Relaxed structures: R-3m RbSmO2(0001) on P63mc ZnO(10-10)

6 cells of RbSmO2(0001) on 4 of ZnO(10-10), with [1-100] along [1-210]; the film is strained by +4.5% and −2.9% in the plane and −0.2% along its normal. The learned potential PET-MAD placed the film on the substrate, for up to three pairs of terminations. DFT then relaxed up to 6 Å on each side of the interface, with the rest of the substrate held and the rest of the film rigid, and the same atoms of each slab alone.

The interface (100 O, 18 Rb, 18 Sm and 64 Zn atoms), relaxed in r2SCAN+rVV10:
200
Lattice="6.4641 0 0 0 10.4037 0 0 0 56" pbc="T T F"
O 1.613 3.217 7.115
O 4.845 3.217 7.115
O 1.613 8.418 7.115
O 4.845 8.418 7.115
Zn 1.609 5.027 7.439
Zn 4.841 5.027 7.439
Zn 1.609 10.229 7.439
Zn 4.841 10.229 7.439
Zn 3.229 2.608 7.917
Zn 6.461 2.608 7.917
Zn 3.229 7.809 7.917
Zn 6.461 7.809 7.917
O 3.225 0.644 8.043
O 6.457 0.644 8.043
O 3.225 5.846 8.043
O 6.457 5.846 8.043
O 3.231 3.235 9.873
O 6.463 3.235 9.873
Zn 3.231 5.194 9.946
Zn 6.463 5.194 9.946
O 3.231 8.436 9.873
O 6.463 8.436 9.873
Zn 3.231 10.396 9.946
Zn 6.463 10.396 9.946
O 1.615 0.644 10.822
O 4.847 0.644 10.822
Zn 1.615 2.624 10.791
Zn 4.847 2.624 10.791
O 1.615 5.846 10.822
O 4.847 5.846 10.822
Zn 1.615 7.826 10.791
Zn 4.847 7.826 10.791
Zn 1.616 0.002 12.676
Zn 4.848 0.002 12.676
O 1.616 3.228 12.676
O 4.848 3.228 12.676
Zn 1.616 5.204 12.676
Zn 4.848 5.204 12.676
O 1.616 8.43 12.676
O 4.848 8.43 12.676
O 0 0.627 13.61
O 3.232 0.627 13.61
Zn 0 2.603 13.61
Zn 3.232 2.603 13.61
O 0 5.829 13.61
O 3.232 5.829 13.61
Zn 0 7.805 13.61
Zn 3.232 7.805 13.61
Zn 0 0.002 15.475
Zn 3.232 0.002 15.475
O 0 3.228 15.475
O 3.232 3.228 15.475
Zn 0 5.204 15.475
Zn 3.232 5.204 15.475
O 0 8.43 15.475
O 3.232 8.43 15.475
O 1.616 0.627 16.409
O 4.848 0.627 16.409
Zn 1.616 2.603 16.409
Zn 4.848 2.603 16.409
O 1.616 5.829 16.409
O 4.848 5.829 16.409
Zn 1.616 7.805 16.409
Zn 4.848 7.805 16.409
Zn 1.616 0.002 18.274
Zn 4.848 0.002 18.274
O 1.616 3.228 18.274
O 4.848 3.228 18.274
Zn 1.616 5.204 18.274
Zn 4.848 5.204 18.274
O 1.616 8.43 18.274
O 4.848 8.43 18.274
O 0 0.627 19.207
O 3.232 0.627 19.207
Zn 0 2.603 19.207
Zn 3.232 2.603 19.207
O 0 5.829 19.207
O 3.232 5.829 19.207
Zn 0 7.805 19.207
Zn 3.232 7.805 19.207
Zn 0 0.002 21.073
Zn 3.232 0.002 21.073
O 0 3.228 21.073
O 3.232 3.228 21.073
Zn 0 5.204 21.073
Zn 3.232 5.204 21.073
O 0 8.43 21.073
O 3.232 8.43 21.073
O 1.616 0.627 22.006
O 4.848 0.627 22.006
Zn 1.616 2.603 22.006
Zn 4.848 2.603 22.006
O 1.616 5.829 22.006
O 4.848 5.829 22.006
Zn 1.616 7.805 22.006
Zn 4.848 7.805 22.006
Zn 1.632 0.017 23.881
Zn 4.835 0.018 23.882
O 1.616 3.237 23.875
O 4.851 3.237 23.875
Zn 1.634 5.218 23.875
Zn 4.834 5.218 23.875
O 1.618 8.441 23.875
O 4.85 8.442 23.874
Zn 0.001 2.571 24.724
Zn 3.234 2.566 24.714
Zn 0.001 7.787 24.728
Zn 3.235 7.778 24.723
O 0.002 0.61 24.822
O 0.002 5.823 24.799
O 3.233 0.608 24.874
O 3.233 5.817 24.856
O 3.235 3.197 26.639
O 0.002 3.177 26.671
Zn 0.002 5.147 26.672
O 0.002 8.384 26.678
O 3.236 8.4 26.654
Zn 0.002 10.355 26.716
Zn 3.236 5.155 26.796
Zn 3.236 10.36 26.829
Zn 1.639 2.345 27.207
Zn 4.829 2.347 27.214
Zn 1.636 7.541 27.21
Zn 4.833 7.544 27.224
O 4.881 0.547 27.65
O 1.588 5.737 27.611
O 4.882 5.737 27.613
O 1.589 0.546 27.652
Rb 0.022 5.205 30.111
Rb 0.022 1.681 30.169
Rb 0.082 8.73 30.16
O 1.149 0.001 32.012
O 1.158 3.461 32
O 1.156 6.956 31.991
O 4.556 1.736 32.106
O 4.551 5.204 32.109
O 4.563 8.679 32.084
Sm 2.396 5.206 33.044
Sm 2.398 1.74 33.061
Sm 2.402 8.673 33.062
Sm 5.592 3.475 33.244
Sm 5.591 6.939 33.236
Sm 5.584 0.004 33.264
O 3.401 0.001 34.316
O 3.395 3.473 34.31
O 3.4 6.943 34.306
O 0.234 1.739 34.401
O 0.238 5.209 34.388
O 0.234 8.671 34.399
Rb 1.306 0.004 36.402
Rb 4.537 1.738 36.402
Rb 1.306 3.472 36.402
Rb 4.537 5.206 36.402
Rb 1.306 6.94 36.402
Rb 4.537 8.674 36.402
O 5.638 0.005 38.47
O 2.405 1.739 38.47
O 5.638 3.473 38.47
O 2.405 5.207 38.47
O 5.638 6.941 38.47
O 2.405 8.675 38.47
Sm 3.461 0.004 39.646
Sm 0.229 1.738 39.646
Sm 3.461 3.472 39.646
Sm 0.229 5.206 39.646
Sm 3.461 6.94 39.646
Sm 0.229 8.674 39.646
O 1.284 0.004 40.823
O 4.515 1.738 40.823
O 1.284 3.472 40.823
O 4.515 5.206 40.823
O 1.284 6.94 40.823
O 4.515 8.674 40.823
Rb 5.615 0.004 42.89
Rb 2.383 1.738 42.89
Rb 5.615 3.472 42.89
Rb 2.383 5.206 42.89
Rb 5.615 6.94 42.89
Rb 2.383 8.674 42.89
O 0.263 1.735 44.905
O 0.263 5.203 44.905
O 0.263 8.671 44.905
O 3.539 0.001 44.977
O 3.539 3.469 44.977
O 3.539 6.936 44.977
Sm 1.343 0.001 45.984
Sm 1.343 3.469 45.984
Sm 1.343 6.937 45.984
Sm 4.511 1.737 46.163
Sm 4.511 5.205 46.163
Sm 4.511 8.673 46.163
O 2.359 1.735 47.091
O 2.359 5.203 47.091
O 2.359 8.671 47.091
O 5.725 0.001 47.197
O 5.725 3.469 47.197
O 5.725 6.937 47.197
Rb 0.422 1.736 48.993
Rb 0.422 5.204 48.993
Rb 0.422 8.672 48.993

The strained slab of R-3m RbSmO2(0001) alone (36 O, 18 Rb and 18 Sm atoms), relaxed in r2SCAN+rVV10:
72
Lattice="6.4641 0 0 0 10.4037 0 0 0 32" pbc="T T F"
Rb 0.007 1.737 6.596
Rb 0.007 5.205 6.596
Rb 0.006 8.673 6.596
O 1.147 0.003 8.309
O 1.147 3.471 8.309
O 1.147 6.939 8.309
O 4.559 1.738 8.435
O 4.559 5.206 8.435
O 4.559 8.674 8.435
Sm 2.395 1.738 9.418
Sm 2.397 5.206 9.417
Sm 2.395 8.674 9.417
Sm 5.577 0.004 9.626
Sm 5.578 3.472 9.626
Sm 5.577 6.94 9.627
O 3.394 0.004 10.655
O 0.252 1.738 10.728
O 3.394 3.472 10.655
O 0.25 5.206 10.729
O 3.395 6.939 10.655
O 0.251 8.674 10.729
Rb 1.296 0.004 12.758
Rb 4.528 1.738 12.758
Rb 1.296 3.472 12.758
Rb 4.528 5.206 12.758
Rb 1.296 6.94 12.758
Rb 4.528 8.674 12.758
O 5.628 0.004 14.826
O 2.396 1.738 14.826
O 5.628 3.472 14.826
O 2.396 5.206 14.826
O 5.628 6.94 14.826
O 2.396 8.674 14.826
Sm 3.452 0.004 16.002
Sm 0.22 1.738 16.002
Sm 3.452 3.472 16.002
Sm 0.22 5.206 16.002
Sm 3.452 6.94 16.002
Sm 0.22 8.674 16.002
O 1.274 0.004 17.179
O 4.506 1.738 17.179
O 1.274 3.471 17.179
O 4.506 5.205 17.179
O 1.274 6.939 17.179
O 4.506 8.673 17.179
Rb 5.606 0.004 19.246
Rb 2.374 1.738 19.246
Rb 5.606 3.472 19.246
Rb 2.374 5.206 19.246
Rb 5.606 6.94 19.246
Rb 2.374 8.674 19.246
O 3.529 0 21.332
O 0.254 1.735 21.261
O 3.529 3.468 21.332
O 0.254 5.203 21.261
O 3.529 6.936 21.332
O 0.254 8.671 21.261
Sm 1.334 0.001 22.34
Sm 1.334 3.469 22.34
Sm 1.334 6.936 22.34
Sm 4.502 1.737 22.518
Sm 4.502 5.205 22.518
Sm 4.502 8.672 22.518
O 2.349 1.735 23.446
O 2.349 5.203 23.446
O 2.349 8.671 23.446
O 5.716 0 23.553
O 5.716 3.468 23.553
O 5.716 6.936 23.553
Rb 0.413 1.736 25.349
Rb 0.413 5.204 25.349
Rb 0.413 8.671 25.349
